Relaxed surfaces of Ca8As2S5 (P21/c)

Miller indices refer to the conventional cell with roughly a = 7.1 Å, b = 27.2 Å, c = 8.2 Å, beta = 106.8°. A slab's termination, or an adsorbate's site, needn't be the most stable one. Unless it was free, the lattice is the bulk crystal's, which may come from another functional.

A (10-1) slab (16 As, 64 Ca and 40 S atoms), relaxed in r2SCAN:
120
Lattice="9.1241 0 0 0 27.1991 0 0 0 28.7998" pbc="T T F"
Ca 3.319 6.691 7.571
As 0.509 6.631 7.831
Ca 7.304 8.488 8.448
As 4.487 9.088 8.416
S 4.513 4.367 8.563
Ca 7.265 5.038 8.56
Ca 1.826 10.114 8.934
Ca 1.765 3.538 9.034
S 8.168 2.599 9.216
S 8.222 10.919 9.155
Ca 5.398 11.745 9.411
Ca 5.433 1.806 9.559
S 2.679 12.673 9.631
S 2.74 0.951 9.701
Ca 9.074 13.463 9.961
Ca 0.02 0.129 10.066
S 6.337 14.305 10.088
S 6.402 26.443 10.205
Ca 3.613 15.238 10.401
Ca 3.686 25.626 10.546
S 0.785 16.042 10.592
S 0.914 24.753 10.632
Ca 0.713 6.858 10.697
Ca 7.179 16.844 10.813
As 6.981 6.777 10.947
As 4.521 18.02 10.95
Ca 7.333 23.937 10.973
S 4.665 22.981 11.114
Ca 4.561 5.088 11.438
Ca 4.527 8.528 11.356
Ca 1.716 18.464 11.365
Ca 1.865 22.323 11.423
S 1.776 9.261 11.617
As 1.794 4.481 11.722
As 8.684 20.485 11.712
Ca 5.764 20.456 11.781
Ca 8.166 10.14 11.896
Ca 8.239 3.459 11.976
S 5.415 10.989 12.138
S 5.512 2.65 12.247
Ca 2.693 11.876 12.35
Ca 2.738 1.785 12.463
S 9.088 12.709 12.632
S 0.014 0.885 12.736
Ca 6.343 13.567 12.838
Ca 6.408 0.044 12.961
S 3.62 14.439 13.113
S 3.7 26.39 13.207
Ca 0.884 15.28 13.335
Ca 0.974 25.494 13.443
S 7.271 16.162 13.549
Ca 4.553 17.058 13.732
S 7.312 24.647 13.664
Ca 7.107 6.732 13.83
Ca 4.612 23.721 13.899
As 4.256 6.879 14.025
S 1.84 17.887 14.11
Ca 8.19 18.675 14.238
As 1.9 22.821 14.199
Ca 1.806 8.554 14.436
Ca 8.242 22.153 14.364
Ca 1.858 5.075 14.561
As 8.149 9.221 14.601
S 8.208 4.288 14.69
As 5.793 20.478 14.774
Ca 5.436 10.121 14.901
Ca 2.942 20.331 14.97
Ca 5.495 3.458 15.068
S 2.737 11.048 15.136
S 2.777 2.563 15.251
Ca 9.074 11.895 15.357
Ca 0.04 1.68 15.464
S 6.348 12.79 15.593
S 6.429 0.84 15.687
Ca 3.641 13.643 15.839
Ca 3.705 27.166 15.961
S 0.91 14.484 16.064
S 0.961 26.309 16.168
Ca 7.31 15.384 16.337
Ca 7.356 25.476 16.45
S 4.537 16.25 16.553
S 4.634 24.589 16.662
Ca 1.809 17.058 16.824
Ca 1.883 23.74 16.904
Ca 4.284 6.856 17.018
As 1.364 6.885 17.088
As 8.255 18.081 17.077
S 8.273 22.86 17.183
Ca 8.332 4.865 17.435
Ca 8.184 8.723 17.376
Ca 5.487 18.687 17.362
Ca 5.522 22.127 17.443
S 5.384 9.382 17.686
Ca 2.715 10.337 17.827
As 5.527 4.42 17.85
As 3.068 20.377 17.852
Ca 2.87 3.244 17.987
Ca 0.212 20.457 18.103
S 0.139 2.442 18.207
S 0.01 11.153 18.167
Ca 6.362 12.027 18.254
Ca 6.436 1.638 18.399
S 3.647 12.844 18.595
S 3.712 0.705 18.712
Ca 0.904 13.729 18.733
Ca 0.974 27.063 18.839
S 7.308 14.55 19.099
Ca 4.616 15.406 19.24
S 7.37 26.272 19.169
Ca 4.651 25.344 19.389
S 1.88 16.199 19.584
S 1.827 24.518 19.644
Ca 8.283 17.138 19.765
Ca 8.222 23.714 19.866
S 5.535 17.966 20.237
Ca 2.784 18.637 20.24
Ca 2.744 22.088 20.352
As 5.561 22.687 20.384
As 0.415 20.23 20.969
Ca 6.73 20.29 21.229

A (11-1) slab (16 As, 64 Ca and 40 S atoms), relaxed in r2SCAN with the first 60 atoms held:
120
Lattice="9.1241 0 0 -3.6575 27.8633 0 0 0 29.2574" pbc="T T F"
S -0.887 10.932 11.771
Ca 0.916 17.014 11.976
Ca 5.45 11.704 12.202
Ca 0.735 6.568 12.328
As 6.998 6.425 12.46
S -1.79 17.818 12.486
Ca 4.58 4.623 12.611
As 1.785 3.979 12.714
S 2.726 12.523 12.69
Ca 8.237 2.905 12.799
S 5.503 2.044 12.892
Ca 4.543 18.489 12.854
Ca 2.716 1.162 12.956
S -0.008 0.214 13.05
Ca 0 13.275 13.134
Ca 2.733 27.207 13.134
S 0.008 26.337 13.217
Ca -2.716 25.389 13.312
Ca 4.581 8.062 13.413
S 3.621 24.507 13.375
Ca 0.887 23.645 13.469
S 6.398 14.028 13.578
As -1.785 22.572 13.553
Ca 4.544 21.928 13.656
S 1.79 8.732 13.781
As 2.126 20.125 13.807
Ca -0.735 19.983 13.939
Ca 3.675 14.847 14.065
Ca -0.916 9.537 14.292
S 0.887 15.619 14.496
S 5.462 10.311 14.734
Ca -1.846 16.36 14.946
Ca 7.126 5.761 15.246
Ca 2.726 11.085 15.165
As 4.265 5.834 15.426
As 4.606 17.296 15.478
S 8.181 3.184 15.645
Ca 1.848 3.948 15.596
S 0.006 11.86 15.622
S 2.728 1.35 15.839
Ca 5.475 2.239 15.767
Ca 1.811 17.836 15.844
Ca -0.007 0.467 15.902
S 2.739 27.435 15.987
Ca 6.391 12.619 16.085
Ca 0 26.551 16.085
S -2.739 25.667 16.183
Ca 1.847 7.402 16.326
S 0.929 23.888 16.331
Ca 3.664 24.771 16.269
Ca -1.817 22.999 16.404
S 3.651 13.379 16.549
S 4.601 22.054 16.525
Ca 1.81 21.291 16.575
As -0.948 7.942 16.693
As -0.607 19.404 16.744
Ca 5.656 19.478 16.925
Ca 0.931 14.153 17.006
Ca 5.504 8.879 17.224
S -1.804 14.927 17.436
Ca 0.511 9.447 7.747
S 7.181 10.291 7.957
Ca 4.611 11.04 8.58
S 1.801 11.616 8.758
As 0.56 7.119 9.38
Ca -0.959 12.453 9.418
Ca 3.396 6.864 9.514
S 4.582 4.434 9.631
Ca 7.314 5.156 9.83
S 5.453 13.282 9.796
S 8.211 2.626 9.892
Ca 1.837 3.381 9.955
S 2.763 0.833 10.071
Ca 5.477 1.674 10.128
Ca 2.708 13.934 10.315
S 2.74 26.922 10.271
Ca 5.457 27.795 10.312
Ca 7.249 8.717 10.405
S -2.731 25.223 10.41
Ca 0.012 26.039 10.475
S -0.003 14.754 10.638
S 0.891 23.354 10.563
Ca 3.715 24.186 10.605
As 4.442 9.182 10.693
Ca -1.914 22.628 10.745
As 4.714 21.271 10.754
Ca 2.057 20.959 11.011
Ca 6.377 15.507 11.243
Ca 1.828 10.206 11.355
S 3.582 16.273 11.503
S 2.832 9.642 17.607
Ca 4.622 15.772 17.944
Ca 0 10.346 18.016
As 1.597 4.72 18.323
Ca 4.294 5.066 18.306
S 1.911 16.53 18.375
Ca 8.291 3.283 18.472
Ca 2.717 1.727 18.644
S 6.407 11.205 18.562
S 0.038 0.672 18.726
As 5.513 2.624 18.685
Ca -0.853 17.135 18.835
Ca 2.716 27.736 18.795
Ca 3.724 11.965 18.913
Ca -2.726 25.943 18.934
S -0.021 26.769 18.912
Ca 0.915 24.149 19.135
S 3.65 25.041 19.085
S -1.899 23.188 19.237
Ca 4.484 22.441 19.301
S 0.985 12.594 19.363
Ca -0.962 20.663 19.489
As 1.822 21.324 19.558
As 5.667 18.696 19.71
Ca -1.71 13.522 19.896
Ca 2.81 18.758 19.855
S 4.61 14.359 20.426
Ca 1.842 14.809 20.62
As -0.595 15.834 21.417
Ca 5.922 16.535 21.591
